Relaxed structures: Fm-3m Rh(100) on Pnma CaSnO3(100)

6 cells of Rh(100) on 1 of CaSnO3(100), with [011] along [001]; the film is strained by +2.7% and −2.0% in the plane and −0.2% along its normal. The learned potential PET-MAD placed the film on the substrate, for up to three pairs of terminations. DFT then relaxed up to 6 Å on each side of the interface, with the rest of the substrate held and the rest of the film rigid, and the same atoms of each slab alone.

The interface (Ca14O42Rh42Sn14), relaxed in r2SCAN+rVV10:
112
Lattice="5.5101 0 0 0 7.8854 0 0 0 44.8" pbc="T T F"
O 3.823 0.141 6.521
O 3.823 3.803 6.521
O 0.665 1.971 7.18
Ca 2.985 5.915 7.157
Ca 2.873 1.973 7.541
Sn 5.473 0.09 7.565
Sn 5.473 3.852 7.565
O 5.249 5.913 7.607
O 1.73 4.329 8.509
O 1.729 7.498 8.51
O 4.532 0.382 9.322
O 4.531 3.558 9.319
O 2.195 1.971 10.032
Ca 0.1 5.914 10.009
Sn 2.762 0.019 10.28
Sn 2.761 3.922 10.281
O 3.309 5.913 10.445
Ca 5.467 1.971 10.675
O 1.115 4.371 11.451
O 1.115 7.458 11.451
O 3.842 0.425 12.005
O 3.842 3.517 12.005
Ca 2.678 5.914 12.84
O 0.57 1.971 12.928
Sn 0 0 13.146
Sn 0 3.943 13.146
O 4.94 5.914 13.364
Ca 2.832 1.971 13.452
O 1.668 4.368 14.287
O 1.668 7.46 14.287
O 4.423 0.425 14.846
O 4.423 3.517 14.846
Ca 0.077 5.914 15.681
O 2.185 1.971 15.77
Sn 2.755 0 15.987
Sn 2.755 3.943 15.987
O 3.325 5.914 16.205
Ca 5.433 1.971 16.293
O 1.087 4.368 17.128
O 1.087 7.46 17.128
O 3.842 0.425 17.688
O 3.842 3.517 17.688
Ca 2.678 5.914 18.523
O 0.57 1.971 18.611
Sn 0 0 18.829
Sn 0 3.943 18.829
O 4.94 5.914 19.046
Ca 2.832 1.971 19.135
O 1.668 4.368 19.97
O 1.668 7.46 19.97
O 4.42 0.439 20.511
O 4.42 3.503 20.511
Ca 0.112 5.914 21.375
O 2.217 1.972 21.482
Sn 2.765 3.949 21.654
Sn 2.765 7.88 21.653
O 3.36 5.914 21.805
Ca 5.448 1.972 21.948
O 1.131 4.402 22.854
O 1.131 7.427 22.854
O 3.926 0.371 23.334
O 3.926 3.572 23.335
O 0.676 1.972 24.132
Ca 2.781 5.915 24.051
Sn 0.061 0.038 24.621
Ca 2.87 1.972 24.554
Sn 0.061 3.905 24.621
O 4.956 5.915 24.871
O 1.937 4.396 25.516
O 1.938 7.434 25.516
Rh 1.942 5.915 27.03
Rh 4.686 5.915 27.03
Rh 4.7 0.669 27.091
Rh 4.7 3.276 27.091
Rh 1.933 0.707 27.16
Rh 1.933 3.238 27.16
Rh 3.338 4.617 28.941
Rh 3.338 7.213 28.941
Rh 0.539 1.972 28.963
Rh 3.311 1.972 28.969
Rh 0.535 4.618 28.963
Rh 0.535 7.212 28.963
Rh 1.924 0.652 30.833
Rh 1.924 3.293 30.833
Rh 1.937 5.915 30.833
Rh 4.685 5.915 30.83
Rh 4.68 0.655 30.858
Rh 4.68 3.289 30.858
Rh 0.55 1.973 32.739
Rh 3.305 1.973 32.739
Rh 0.55 4.601 32.739
Rh 3.305 4.601 32.739
Rh 0.55 7.229 32.739
Rh 3.305 7.229 32.739
Rh 1.928 0.658 34.627
Rh 4.683 0.658 34.627
Rh 1.928 3.287 34.627
Rh 4.683 3.287 34.627
Rh 1.928 5.915 34.627
Rh 4.683 5.915 34.627
Rh 0.551 1.971 36.513
Rh 3.307 1.971 36.513
Rh 0.551 4.599 36.513
Rh 3.307 4.599 36.513
Rh 0.551 7.228 36.513
Rh 3.307 7.228 36.513
Rh 1.932 0.656 38.314
Rh 4.687 0.656 38.314
Rh 1.932 3.284 38.314
Rh 4.687 3.284 38.314
Rh 1.932 5.913 38.314
Rh 4.687 5.913 38.314

The strained slab of Fm-3m Rh(100) alone (Rh42), relaxed in r2SCAN+rVV10:
42
Lattice="5.5101 0 0 0 7.8854 0 0 0 25.6" pbc="T T F"
Rh 1.938 0.662 7.194
Rh 4.694 0.662 7.194
Rh 1.938 3.29 7.194
Rh 4.694 3.29 7.194
Rh 1.939 5.918 7.194
Rh 4.693 5.918 7.194
Rh 0.561 1.976 9.011
Rh 3.316 1.976 9.011
Rh 0.561 4.604 9.011
Rh 3.316 4.604 9.011
Rh 0.561 7.233 9.011
Rh 3.316 7.233 9.011
Rh 1.938 0.662 10.897
Rh 4.693 0.662 10.897
Rh 1.938 3.29 10.898
Rh 4.693 3.29 10.897
Rh 1.938 5.919 10.897
Rh 4.693 5.919 10.897
Rh 0.56 1.976 12.8
Rh 3.315 1.976 12.8
Rh 0.56 4.605 12.8
Rh 3.315 4.605 12.8
Rh 0.56 7.233 12.8
Rh 3.315 7.233 12.8
Rh 1.938 0.662 14.688
Rh 4.693 0.662 14.688
Rh 1.938 3.29 14.688
Rh 4.693 3.29 14.688
Rh 1.938 5.919 14.688
Rh 4.693 5.919 14.688
Rh 0.562 1.974 16.574
Rh 3.317 1.974 16.574
Rh 0.562 4.603 16.574
Rh 3.317 4.603 16.574
Rh 0.562 7.231 16.574
Rh 3.317 7.231 16.574
Rh 1.943 0.66 18.375
Rh 4.698 0.66 18.375
Rh 1.943 3.288 18.375
Rh 4.698 3.288 18.375
Rh 1.943 5.917 18.375
Rh 4.698 5.917 18.375
